Relaxed structures from a DFT study of an adatom of N on free-standing monolayer 1T-SnS2

They can include metastable forms and reference structures, such as a clean host or a free molecule. Learned potentials proposed many of the starting structures, and made any amorphous part.

A slab (NS72Sn36, charge +1), relaxed in HSE06:
109
Lattice="21.9573 0 0 -10.9787 19.0156 0 0 0 19" pbc="T T F"
S 5.64 1.124 7.387
S 16.318 1.124 7.396
S 1.844 1.009 7.459
S 20.112 1.009 7.464
S -0.001 4.226 7.476
S 3.668 4.219 7.503
S 18.289 4.218 7.509
S 7.349 4.256 7.528
S 14.61 4.256 7.534
S -1.831 7.399 7.539
S 1.83 7.4 7.537
S 9.178 1.057 7.557
S 12.782 1.057 7.561
S 10.98 4.24 7.555
S 5.492 7.399 7.556
S 9.154 7.412 7.574
S 12.805 7.411 7.576
S 16.465 7.397 7.56
S -3.66 10.572 7.584
S 0 10.569 7.577
S 3.66 10.573 7.584
S 7.316 10.576 7.61
S 10.979 10.575 7.615
S 14.643 10.574 7.61
S -5.496 13.743 7.626
S -1.831 13.732 7.598
S 1.832 13.732 7.6
S 5.497 13.744 7.63
S 10.978 16.76 7.622
S -3.666 16.892 7.595
S 0.001 16.901 7.599
S 3.668 16.892 7.601
S 9.133 13.746 7.691
S 12.824 13.746 7.689
S -7.386 16.896 7.681
S 7.386 16.897 7.688
Sn 3.871 0.11 8.701
Sn 18.087 0.11 8.71
Sn 10.979 18.98 8.84
Sn -1.818 3.173 8.93
Sn 1.819 3.173 8.926
Sn 5.52 3.214 8.943
Sn 10.979 0.002 9.04
Sn 9.161 3.183 9.002
Sn 12.797 3.183 9.006
Sn 16.437 3.214 8.951
Sn -3.654 6.344 8.985
Sn 0 6.34 8.971
Sn 3.655 6.344 8.98
Sn 10.979 6.348 9.025
Sn 7.324 6.351 9.01
Sn 14.634 6.351 9.015
Sn -5.48 9.504 9.033
Sn -1.828 9.507 9.019
Sn 1.828 9.507 9.018
Sn 5.481 9.504 9.031
Sn 0 12.671 9.046
Sn -1.822 15.835 9.049
Sn -3.599 19.011 9.002
Sn 3.6 19.011 9.009
Sn 9.14 9.5 9.053
Sn 12.818 9.5 9.054
Sn 10.979 12.625 9.111
Sn -7.303 12.661 9.104
Sn -3.654 12.674 9.055
Sn 3.654 12.674 9.057
Sn 7.304 12.661 9.106
Sn -5.479 15.836 9.089
Sn 1.822 15.835 9.052
Sn 5.48 15.836 9.096
Sn 9.202 15.766 9.223
Sn 12.756 15.766 9.22
S 3.647 2.02 10.32
S 18.312 2.021 10.328
S 0.002 2.099 10.344
S 7.299 2.119 10.417
S 14.658 2.12 10.424
S -1.828 5.248 10.41
S 1.83 5.247 10.407
S 5.47 5.257 10.436
S 16.488 5.258 10.442
S -5.533 18.041 10.404
S 5.533 18.041 10.412
S 10.978 2.125 10.469
S 9.142 5.276 10.462
S 12.814 5.276 10.465
S -3.646 8.427 10.464
S 0.001 8.423 10.453
S 3.647 8.426 10.462
S 7.299 8.424 10.485
S 10.979 8.434 10.492
S 14.658 8.426 10.488
S -5.461 11.596 10.514
S -1.824 11.609 10.492
S 1.823 11.608 10.492
S 5.461 11.595 10.515
S 9.127 11.566 10.54
S 12.832 11.567 10.539
S -3.638 14.801 10.516
S -0.001 14.789 10.504
S 3.637 14.8 10.521
S -1.83 17.969 10.494
S 1.828 17.969 10.497
S -7.247 14.766 10.575
S 7.248 14.765 10.579
S 10.98 14.608 10.653
S -9.573 17.797 10.772
S 9.576 17.797 10.773
N 10.98 17.608 11.613

A slab (NS72Sn36, net moment 1 μB), relaxed in HSE06:
109
Lattice="21.9573 0 0 -10.9787 19.0156 0 0 0 19" pbc="T T F"
S 9.145 1.067 7.749
S 12.805 1.064 7.746
S 16.461 7.394 7.748
S -3.65 10.551 7.73
S 14.628 10.56 7.748
S -5.476 13.715 7.73
S -1.811 13.723 7.722
S 1.85 13.726 7.749
S -3.637 16.902 7.73
S 0.016 16.902 7.728
S 5.479 1.066 7.803
S 16.471 1.06 7.799
S 7.291 4.224 7.807
S 10.963 4.235 7.765
S 14.632 4.23 7.764
S 18.298 4.223 7.801
S -1.819 7.383 7.768
S 1.836 7.377 7.805
S 5.48 7.385 7.81
S 9.135 7.403 7.792
S 12.793 7.404 7.765
S 0.017 10.551 7.75
S 3.672 10.558 7.782
S 7.324 10.578 7.81
S 10.967 10.589 7.807
S 5.508 13.738 7.803
S 12.797 13.734 7.8
S -7.285 16.882 7.785
S 3.675 16.9 7.765
S 20.143 1.049 7.948
S 0.013 4.204 7.869
S 3.624 4.191 7.878
S 9.163 13.782 7.877
S 7.345 16.903 7.865
S 1.76 0.978 8.08
S 11.016 17.001 8.078
Sn 14.613 0.002 9.213
Sn 9.143 3.173 9.223
Sn 12.795 3.176 9.208
Sn 16.445 3.183 9.243
Sn 10.97 6.344 9.225
Sn 14.626 6.347 9.208
Sn -3.673 6.36 9.216
Sn -5.486 9.507 9.189
Sn -1.824 9.504 9.194
Sn 1.834 9.505 9.227
Sn 5.489 9.509 9.249
Sn 12.802 9.51 9.223
Sn -7.294 12.652 9.203
Sn -3.64 12.663 9.171
Sn 0.012 12.671 9.186
Sn 3.665 12.675 9.226
Sn -5.446 15.822 9.183
Sn -1.808 15.837 9.171
Sn 1.836 15.844 9.192
Sn -3.627 19.006 9.204
Sn 0.002 19.014 9.188
Sn 18.235 0.006 9.317
Sn 5.483 3.173 9.3
Sn 20.092 3.222 9.321
Sn -0.004 6.341 9.259
Sn 3.655 6.336 9.278
Sn 7.314 6.34 9.254
Sn 9.146 9.512 9.254
Sn 7.32 12.683 9.277
Sn 10.973 12.681 9.299
Sn -9.09 15.78 9.26
Sn 5.485 15.85 9.256
Sn -7.238 19 9.265
Sn 1.812 3.169 9.404
Sn 9.142 15.863 9.4
Sn 21.806 0.088 9.597
S -5.465 11.607 10.639
S -1.822 11.62 10.634
S -3.626 14.771 10.627
S 0.005 14.785 10.634
S -1.806 17.945 10.639
S 1.805 17.956 10.648
S 7.339 2.092 10.685
S 10.973 2.107 10.652
S 14.602 2.12 10.667
S 18.23 2.152 10.738
S 5.498 5.293 10.729
S 9.152 5.28 10.684
S 12.8 5.287 10.662
S 16.444 5.309 10.669
S -1.878 5.359 10.715
S 10.983 8.45 10.684
S -3.669 8.475 10.65
S -0.007 8.47 10.676
S 3.657 8.465 10.701
S 7.318 8.453 10.702
S 14.641 8.459 10.653
S 1.824 11.625 10.663
S 5.477 11.618 10.7
S 9.146 11.61 10.728
S 12.837 11.613 10.684
S -7.234 14.728 10.68
S 3.641 14.788 10.674
S -5.392 17.914 10.682
S 5.399 17.963 10.711
S 3.695 2.094 10.783
S 1.829 5.329 10.761
S 7.28 14.769 10.758
S 11.018 14.772 10.78
S -0.099 2.307 10.879
S 8.927 17.95 10.875
S -8.669 17.694 11.111
N -10.045 18.451 11.278

A slab (NS72Sn36, net moment 1 μB), relaxed in HSE06:
109
Lattice="21.9573 0 0 -10.9787 19.0156 0 0 0 19" pbc="T T F"
S 5.472 1.056 7.747
S 1.822 1.162 7.665
S 7.313 4.219 7.717
S 10.968 4.196 7.736
S 14.634 4.196 7.739
S 18.288 4.219 7.723
S -0.023 4.279 7.688
S 3.665 4.279 7.685
S -1.846 7.425 7.703
S 1.821 7.444 7.695
S 5.488 7.426 7.699
S 9.139 7.376 7.71
S 12.801 7.362 7.718
S 16.462 7.376 7.714
S 10.963 10.524 7.721
S 14.638 10.524 7.723
S -3.671 10.579 7.733
S -0.013 10.604 7.733
S 3.654 10.604 7.731
S 7.313 10.579 7.729
S 12.8 13.65 7.747
S 9.116 1.031 7.782
S 12.801 1.034 7.776
S 16.485 1.031 7.785
S 20.128 1.055 7.75
S -5.503 13.743 7.787
S 9.144 13.743 7.785
S -1.85 13.758 7.78
S 1.821 13.762 7.774
S 5.492 13.759 7.779
S -3.713 16.9 7.82
S -0.023 16.905 7.797
S 3.666 16.905 7.798
S 7.355 16.9 7.822
S -7.414 16.868 7.912
S 11.055 16.866 7.911
Sn 1.822 3.24 9.128
Sn -0.01 6.377 9.142
Sn 3.653 6.377 9.139
Sn 10.957 -0.002 9.235
Sn 0.032 0.107 9.185
Sn 3.613 0.11 9.185
Sn -1.829 3.209 9.17
Sn 5.473 3.21 9.165
Sn 9.13 3.158 9.194
Sn 12.8 3.152 9.199
Sn 16.471 3.157 9.198
Sn -3.661 6.341 9.162
Sn 7.304 6.341 9.157
Sn 10.965 6.311 9.172
Sn 14.635 6.311 9.174
Sn -1.84 9.523 9.171
Sn 1.821 9.535 9.166
Sn 5.482 9.523 9.167
Sn 9.127 9.475 9.17
Sn 12.8 9.458 9.176
Sn 16.473 9.475 9.174
Sn 10.946 12.591 9.199
Sn 14.653 12.591 9.201
Sn -3.676 12.675 9.214
Sn -0.013 12.694 9.213
Sn 3.655 12.694 9.212
Sn 7.317 12.675 9.212
Sn 1.821 15.855 9.242
Sn 3.665 19.014 9.237
Sn 7.267 0.002 9.257
Sn 18.333 0 9.26
Sn 12.798 15.629 9.262
Sn -5.527 15.842 9.291
Sn 9.169 15.84 9.292
Sn -1.857 15.853 9.252
Sn 5.5 15.852 9.253
N -9.155 18.563 10.277
S 7.284 2.141 10.65
S -0.003 2.23 10.622
S 3.649 2.233 10.621
S -1.836 5.321 10.611
S 1.822 5.337 10.589
S 5.48 5.321 10.606
S 9.129 5.278 10.621
S 12.799 5.268 10.63
S 16.47 5.278 10.626
S -3.661 8.441 10.622
S 7.304 8.44 10.617
S 10.963 8.415 10.619
S 14.636 8.415 10.621
S -0.008 8.473 10.612
S 3.652 8.472 10.609
S 12.799 11.54 10.637
S 1.821 11.626 10.648
S 5.485 11.617 10.648
S 10.962 2.117 10.661
S 14.637 2.116 10.663
S 18.317 2.14 10.654
S -5.485 11.557 10.653
S -1.843 11.618 10.65
S 9.127 11.556 10.651
S -7.313 14.637 10.71
S 10.954 14.635 10.709
S -3.682 14.777 10.703
S -0.015 14.791 10.685
S 3.656 14.791 10.685
S 7.324 14.775 10.702
S -5.589 17.988 10.694
S -1.865 17.965 10.696
S 1.821 17.964 10.687
S 5.507 17.964 10.699
S 9.234 17.986 10.695
S -9.152 17.36 11.335

A slab (NS72Sn36, charge -1), relaxed in HSE06:
109
Lattice="21.9573 0 0 -10.9787 19.0156 0 0 0 19" pbc="T T F"
S 12.801 1.066 7.749
S -3.64 10.543 7.725
S 0.029 10.542 7.744
S -5.457 13.703 7.746
S -1.794 13.713 7.714
S 1.862 13.719 7.74
S -3.617 16.893 7.749
S 0.026 16.897 7.723
S 9.133 1.065 7.778
S 16.47 1.062 7.809
S 10.951 4.236 7.785
S 14.626 4.233 7.772
S 18.296 4.223 7.814
S -1.815 7.381 7.769
S 1.842 7.373 7.819
S 5.482 7.381 7.836
S 9.13 7.404 7.819
S 12.787 7.412 7.783
S 16.457 7.396 7.751
S 3.681 10.55 7.788
S 7.327 10.576 7.83
S 10.968 10.604 7.844
S 14.625 10.574 7.774
S 5.514 13.734 7.809
S -7.229 16.851 7.802
S 3.678 16.898 7.761
S 5.464 1.053 7.878
S 0.012 4.213 7.894
S 3.626 4.19 7.921
S 7.278 4.214 7.852
S 9.163 13.78 7.908
S 12.801 13.758 7.869
S 7.337 16.901 7.882
S 20.146 1.049 7.994
S 1.743 1.014 8.114
S 10.975 17.004 8.107
Sn 14.614 0.001 9.213
Sn 12.789 3.177 9.216
Sn 10.967 6.346 9.244
Sn -3.673 6.36 9.219
Sn 14.622 6.352 9.216
Sn -5.481 9.509 9.192
Sn -1.82 9.5 9.188
Sn 1.839 9.499 9.229
Sn 12.804 9.525 9.25
Sn -7.274 12.667 9.247
Sn -3.632 12.659 9.17
Sn 0.019 12.666 9.173
Sn 3.672 12.674 9.223
Sn -5.437 15.817 9.224
Sn -1.8 15.832 9.171
Sn 1.842 15.843 9.183
Sn 0.004 19.008 9.192
Sn 18.237 0.007 9.34
Sn 9.132 3.166 9.255
Sn 16.443 3.184 9.253
Sn 20.092 3.22 9.347
Sn -0.006 6.335 9.274
Sn 3.652 6.324 9.306
Sn 7.31 6.334 9.284
Sn 5.494 9.505 9.265
Sn 9.149 9.518 9.279
Sn 7.328 12.691 9.295
Sn -9.076 15.815 9.328
Sn 5.49 15.854 9.262
Sn -7.256 18.968 9.335
Sn -3.628 18.983 9.253
Sn 5.462 3.154 9.366
Sn 10.978 12.708 9.354
Sn 9.15 15.881 9.437
Sn 1.8 3.15 9.451
Sn 21.817 0.08 9.664
S -3.665 8.47 10.649
S -1.807 11.609 10.626
S -3.586 14.747 10.634
S 0.023 14.777 10.624
S 1.813 17.954 10.645
S 7.352 2.089 10.73
S 10.98 2.105 10.665
S 14.593 2.123 10.671
S 9.157 5.282 10.71
S 12.799 5.288 10.673
S 16.435 5.316 10.673
S -1.895 5.376 10.729
S 10.984 8.448 10.706
S -0.008 8.474 10.678
S 3.657 8.468 10.715
S 7.319 8.454 10.724
S 14.644 8.456 10.663
S -5.439 11.576 10.653
S 1.829 11.623 10.656
S 5.476 11.618 10.709
S 12.844 11.606 10.722
S -7.153 14.673 10.735
S 3.639 14.787 10.67
S -5.303 17.873 10.739
S -1.763 17.937 10.655
S 5.378 17.968 10.72
S 18.204 2.165 10.759
S 1.818 5.34 10.786
S 5.503 5.303 10.767
S 9.138 11.601 10.757
S 7.264 14.772 10.774
S 10.971 14.761 10.84
S 3.682 2.132 10.851
S -0.134 2.339 10.921
S 8.884 17.958 10.913
S -8.698 17.697 11.038
N -10.029 18.468 11.286

A slab (NS72Sn36, charge +2, net moment 1 μB), relaxed in rev-vdW-DF2:
109
Lattice="22.0974 0 0 -11.0487 19.1369 0 0 0 19" pbc="T T F"
S 5.659 1.126 7.402
S 16.439 1.126 7.398
S 1.839 1.027 7.496
S 20.262 1.028 7.492
S 0.001 4.263 7.505
S 3.694 4.254 7.523
S 7.392 4.281 7.542
S 14.707 4.281 7.539
S 18.405 4.256 7.519
S 9.233 1.062 7.562
S 12.865 1.062 7.56
S 11.049 4.264 7.562
S 5.53 7.448 7.578
S 9.211 7.449 7.589
S 12.887 7.449 7.589
S 16.568 7.449 7.576
S -1.843 7.457 7.559
S 1.845 7.457 7.56
S -3.689 10.649 7.607
S 0.001 10.646 7.598
S 3.69 10.648 7.606
S 7.364 10.63 7.619
S 11.049 10.617 7.615
S 14.734 10.631 7.619
S -5.544 13.836 7.647
S -1.849 13.825 7.62
S 1.849 13.825 7.619
S 5.544 13.835 7.644
S -3.703 17.001 7.607
S 0 17.008 7.609
S 3.703 17 7.603
S 9.197 13.804 7.657
S 12.901 13.805 7.658
S 11.048 16.927 7.738
S -7.471 16.998 7.689
S 7.472 16.996 7.684
Sn 3.886 0.118 8.757
Sn 18.213 0.117 8.751
Sn -0.001 0.071 8.949
Sn 7.425 0.001 9.042
Sn 14.674 0 9.039
Sn -1.844 3.236 8.987
Sn 1.844 3.235 8.99
Sn 5.56 3.24 8.995
Sn 9.221 3.201 9.045
Sn 12.878 3.201 9.043
Sn 16.539 3.24 8.991
Sn -3.682 6.4 9.038
Sn 0.001 6.403 9.029
Sn 3.683 6.4 9.04
Sn 11.05 0.002 9.078
Sn 7.372 6.387 9.066
Sn 11.049 6.378 9.075
Sn 14.727 6.387 9.064
Sn 9.199 9.541 9.102
Sn 12.9 9.541 9.102
Sn -5.515 9.562 9.089
Sn -1.839 9.578 9.076
Sn 1.84 9.578 9.076
Sn 5.516 9.561 9.089
Sn 7.347 12.715 9.137
Sn 11.049 12.671 9.128
Sn 14.751 12.715 9.138
Sn -3.675 12.755 9.115
Sn 0.001 12.757 9.103
Sn 3.675 12.755 9.113
Sn -5.506 15.937 9.138
Sn -1.833 15.939 9.101
Sn 1.834 15.939 9.099
Sn 5.507 15.936 9.133
Sn 9.225 15.806 9.204
Sn 12.872 15.805 9.205
S 3.655 2.034 10.417
S 18.443 2.033 10.412
S 7.34 2.126 10.5
S 11.05 2.132 10.544
S 14.76 2.125 10.496
S -0.001 2.162 10.462
S -1.843 5.302 10.506
S 1.843 5.303 10.508
S 5.502 5.289 10.529
S 9.201 5.302 10.549
S 12.899 5.301 10.548
S 16.596 5.288 10.526
S 0 8.491 10.548
S -5.596 18.148 10.484
S 5.599 18.148 10.479
S -3.672 8.491 10.558
S 3.673 8.492 10.559
S 7.35 8.48 10.577
S 11.049 8.485 10.58
S 14.749 8.48 10.576
S -5.508 11.682 10.606
S -1.837 11.69 10.587
S 1.838 11.69 10.587
S 5.508 11.682 10.605
S 9.192 11.65 10.61
S 12.905 11.651 10.61
S -3.674 14.898 10.609
S 0.001 14.889 10.592
S 3.676 14.899 10.606
S 7.337 14.876 10.648
S -1.849 18.084 10.572
S 1.852 18.084 10.57
S 11.048 14.73 10.683
S -7.338 14.876 10.651
S -9.627 17.978 10.901
S 9.613 17.98 10.897
N 11.041 17.511 11.602

A slab (NS72Sn36, charge +1), relaxed in rev-vdW-DF2:
109
Lattice="22.0974 0 0 -11.0487 19.1369 0 0 0 19" pbc="T T F"
S 5.649 1.148 7.632
S -3.67 10.624 7.744
S 14.72 10.601 7.747
S -5.512 13.805 7.72
S -7.381 17.012 7.727
S 9.239 1.073 7.779
S 12.898 1.06 7.822
S 0.007 4.25 7.807
S 14.727 4.244 7.802
S 18.405 4.245 7.799
S 3.672 4.252 7.811
S 7.378 4.283 7.797
S 11.051 4.258 7.802
S -1.832 7.439 7.77
S 1.851 7.45 7.804
S 12.878 7.435 7.792
S 16.567 7.429 7.762
S 5.531 7.455 7.832
S 9.204 7.456 7.828
S 0.02 10.639 7.789
S 3.7 10.647 7.839
S 11.028 10.635 7.83
S -1.823 13.827 7.769
S 1.864 13.83 7.829
S 12.856 13.764 7.755
S -3.68 17.024 7.762
S 0.012 17.017 7.812
S 1.77 1 7.91
S 20.249 1.05 7.9
S 16.573 1.051 7.852
S 7.371 10.658 7.873
S 5.546 13.835 7.895
S 3.7 17.009 7.865
S 9.217 13.869 7.95
S 7.394 17.001 7.95
S 11.029 17.081 8.037
Sn 3.867 0.112 8.961
Sn 7.416 0.005 9.23
Sn -5.509 9.552 9.231
Sn -1.834 9.569 9.249
Sn -7.329 12.7 9.215
Sn -3.666 12.744 9.226
Sn 12.92 15.819 9.169
Sn -5.507 15.913 9.213
Sn 11.057 0.003 9.298
Sn 14.715 0.004 9.336
Sn -1.868 3.238 9.311
Sn 1.828 3.221 9.325
Sn 5.542 3.245 9.266
Sn 9.219 3.201 9.277
Sn 12.888 3.193 9.298
Sn 16.559 3.2 9.307
Sn -3.687 6.393 9.257
Sn -0.001 6.395 9.276
Sn 3.681 6.401 9.3
Sn 7.372 6.395 9.313
Sn 11.049 6.379 9.298
Sn 14.729 6.378 9.272
Sn 12.89 9.549 9.276
Sn 1.844 9.578 9.297
Sn 5.522 9.577 9.335
Sn 9.201 9.56 9.337
Sn 11.037 12.711 9.349
Sn 0.008 12.758 9.281
Sn 3.683 12.761 9.343
Sn -1.827 15.938 9.267
Sn 1.843 15.947 9.322
Sn 18.364 0.016 9.388
Sn 7.357 12.758 9.399
Sn 5.514 15.95 9.393
Sn 21.979 0.086 9.506
Sn 9.191 15.954 9.506
S -5.657 18.089 10.649
S 3.695 2.034 10.69
S 7.34 2.103 10.728
S -3.682 8.516 10.733
S 14.746 8.513 10.742
S -5.504 11.672 10.709
S -1.851 11.697 10.739
S -7.285 14.789 10.702
S -3.689 14.888 10.72
S 11.031 2.129 10.777
S 14.715 2.143 10.798
S 18.393 2.169 10.817
S -0.042 2.273 10.848
S 1.85 5.337 10.787
S 5.517 5.308 10.788
S 9.203 5.305 10.784
S 12.891 5.322 10.773
S 16.572 5.34 10.761
S -1.858 5.365 10.766
S -0.008 8.513 10.76
S 3.675 8.507 10.799
S 7.361 8.496 10.819
S 11.063 8.499 10.789
S 1.825 11.694 10.794
S 5.509 11.684 10.847
S 12.929 11.69 10.754
S -0.017 14.882 10.777
S 3.658 14.882 10.84
S -1.882 18.071 10.76
S 1.809 18.077 10.808
S 9.218 11.672 10.854
S 11.085 14.846 10.894
S 7.336 14.868 10.918
S 5.476 18.091 10.862
S 9.102 18.104 10.961
N -9.998 18.552 11.26
S -9.215 17.242 11.368

A slab (NS72Sn36, net moment 1 μB), relaxed in rev-vdW-DF2:
109
Lattice="22.0974 0 0 -11.0487 19.1369 0 0 0 19" pbc="T T F"
S 5.538 1.085 7.742
S 9.217 1.076 7.722
S 12.893 1.07 7.737
S 11.039 4.263 7.749
S 16.567 7.439 7.735
S -3.669 10.614 7.713
S 0.019 10.615 7.74
S 14.722 10.626 7.727
S -5.506 13.797 7.698
S -1.817 13.806 7.703
S 1.865 13.812 7.742
S -7.315 16.987 7.721
S -3.651 17.005 7.697
S 0.024 17.008 7.715
S 16.575 1.065 7.793
S 0.012 4.23 7.845
S 3.648 4.221 7.848
S 18.412 4.248 7.788
S 7.344 4.256 7.782
S 14.727 4.256 7.755
S -1.829 7.427 7.756
S 1.846 7.424 7.791
S 5.515 7.433 7.796
S 9.195 7.452 7.778
S 12.876 7.45 7.751
S 3.695 10.624 7.775
S 7.368 10.644 7.799
S 11.036 10.657 7.788
S 5.54 13.825 7.797
S 12.875 13.821 7.767
S 3.701 17.006 7.762
S 20.263 1.055 7.923
S 9.214 13.867 7.858
S 7.388 17.011 7.859
S 1.765 0.985 8.027
S 11.061 17.112 8.035
Sn 14.708 0.001 9.244
Sn 9.205 3.194 9.235
Sn 12.879 3.196 9.232
Sn -3.695 6.399 9.238
Sn 11.042 6.385 9.245
Sn 14.721 6.387 9.231
Sn -5.519 9.567 9.206
Sn -1.835 9.562 9.217
Sn 12.885 9.573 9.239
Sn -7.338 12.735 9.209
Sn -3.662 12.743 9.183
Sn 0.012 12.75 9.209
Sn -9.154 15.885 9.237
Sn -5.479 15.92 9.178
Sn -1.817 15.936 9.183
Sn 1.849 15.943 9.22
Sn -7.261 19.128 9.2
Sn -3.64 19.127 9.198
Sn 0.007 19.134 9.207
Sn 18.352 0.005 9.343
Sn 5.521 3.195 9.299
Sn 16.552 3.202 9.269
Sn 20.221 3.238 9.334
Sn -0.003 6.378 9.279
Sn 3.678 6.374 9.294
Sn 7.363 6.381 9.271
Sn 1.846 9.563 9.252
Sn 5.524 9.567 9.274
Sn 9.204 9.572 9.274
Sn 3.688 12.754 9.255
Sn 7.365 12.762 9.301
Sn 11.041 12.763 9.311
Sn 5.52 15.949 9.288
Sn 1.825 3.182 9.401
Sn 9.198 15.96 9.417
Sn 21.941 0.08 9.594
S 7.385 2.1 10.719
S 11.041 2.12 10.705
S 14.697 2.134 10.73
S 9.211 5.31 10.735
S 12.882 5.322 10.719
S 16.551 5.343 10.727
S -3.692 8.528 10.706
S -0.007 8.519 10.734
S 11.055 8.506 10.737
S 14.735 8.516 10.706
S -5.502 11.684 10.684
S -1.837 11.694 10.688
S 1.834 11.697 10.724
S 12.922 11.694 10.728
S -7.265 14.825 10.713
S -3.651 14.869 10.667
S 0.002 14.879 10.69
S 3.662 14.881 10.74
S -5.436 18.035 10.7
S -1.823 18.062 10.684
S 1.814 18.071 10.71
S 3.719 2.083 10.799
S 18.351 2.164 10.796
S 5.534 5.316 10.775
S -1.888 5.387 10.768
S 1.844 5.35 10.807
S 3.681 8.513 10.758
S 7.366 8.503 10.758
S 5.513 11.688 10.761
S 9.207 11.682 10.782
S 7.328 14.862 10.818
S 11.084 14.865 10.819
S 5.436 18.079 10.777
S -0.093 2.314 10.917
S 8.996 18.06 10.93
S -8.74 17.774 11.13
N -10.06 18.616 11.303

A slab (NS72Sn36, charge -1), relaxed in rev-vdW-DF2:
109
Lattice="22.0974 0 0 -11.0487 19.1369 0 0 0 19" pbc="T T F"
S 9.195 1.073 7.738
S 12.884 1.072 7.72
S 11.023 4.264 7.749
S 14.719 4.26 7.739
S -1.827 7.429 7.74
S 16.563 7.444 7.721
S 12.868 7.459 7.749
S -3.662 10.612 7.698
S 0.026 10.612 7.72
S 14.717 10.638 7.738
S -5.495 13.792 7.712
S -1.806 13.801 7.689
S 1.872 13.809 7.719
S -7.272 16.957 7.75
S -3.643 17 7.712
S 0.028 17.003 7.697
S 3.701 17.006 7.738
S 5.508 1.066 7.819
S 16.571 1.069 7.776
S 7.327 4.244 7.808
S 18.409 4.252 7.777
S 1.851 7.422 7.786
S 5.513 7.431 7.8
S 9.188 7.454 7.783
S 3.701 10.621 7.762
S 7.37 10.647 7.799
S 11.037 10.67 7.807
S 5.546 13.823 7.785
S 12.88 13.834 7.818
S 20.265 1.058 7.937
S 0.015 4.238 7.854
S 3.647 4.22 7.875
S 9.219 13.869 7.873
S 7.387 17.005 7.853
S 1.745 1.02 8.06
S 11.038 17.117 8.06
Sn 14.707 0.001 9.221
Sn 9.191 3.186 9.249
Sn 12.871 3.197 9.218
Sn -3.696 6.4 9.222
Sn 11.037 6.386 9.244
Sn 14.716 6.392 9.219
Sn -5.516 9.57 9.197
Sn -1.833 9.561 9.197
Sn 1.848 9.56 9.236
Sn 12.885 9.585 9.248
Sn -7.323 12.746 9.241
Sn -3.658 12.741 9.178
Sn 0.016 12.749 9.185
Sn 3.693 12.757 9.235
Sn -5.473 15.918 9.217
Sn -1.814 15.934 9.178
Sn 1.852 15.945 9.195
Sn -3.651 19.107 9.242
Sn 0.003 19.129 9.196
Sn 18.353 0.009 9.337
Sn 16.548 3.204 9.253
Sn 20.218 3.239 9.338
Sn -0.007 6.375 9.275
Sn 3.674 6.367 9.302
Sn 7.356 6.376 9.28
Sn 5.526 9.568 9.269
Sn 9.205 9.58 9.279
Sn 7.372 12.773 9.301
Sn 11.048 12.787 9.349
Sn -9.134 15.906 9.298
Sn 5.524 15.956 9.273
Sn -7.293 19.095 9.298
Sn 1.815 3.174 9.436
Sn 5.499 3.177 9.351
Sn 9.208 15.978 9.434
Sn 21.949 0.086 9.628
S 11.047 2.12 10.699
S 14.688 2.137 10.709
S 9.214 5.313 10.74
S 12.881 5.322 10.708
S 16.542 5.348 10.709
S -3.689 8.522 10.689
S -0.01 8.526 10.719
S 11.054 8.501 10.74
S 14.736 8.511 10.7
S -5.484 11.653 10.69
S -1.822 11.684 10.671
S 1.838 11.698 10.702
S -3.619 14.848 10.673
S 0.02 14.874 10.67
S 3.661 14.884 10.717
S -1.784 18.06 10.69
S 1.824 18.071 10.688
S 7.395 2.101 10.753
S 18.324 2.179 10.79
S 5.537 5.332 10.793
S -1.908 5.401 10.762
S 1.83 5.368 10.817
S 3.68 8.52 10.752
S 7.364 8.507 10.759
S 5.511 11.691 10.751
S 9.2 11.677 10.792
S 12.927 11.683 10.753
S -7.202 14.772 10.761
S 7.315 14.869 10.815
S -5.345 17.988 10.761
S 5.418 18.089 10.761
S 3.7 2.146 10.868
S -0.126 2.338 10.94
S 11.041 14.86 10.867
S 8.961 18.077 10.939
S -8.749 17.809 11.078
N -10.095 18.586 11.311
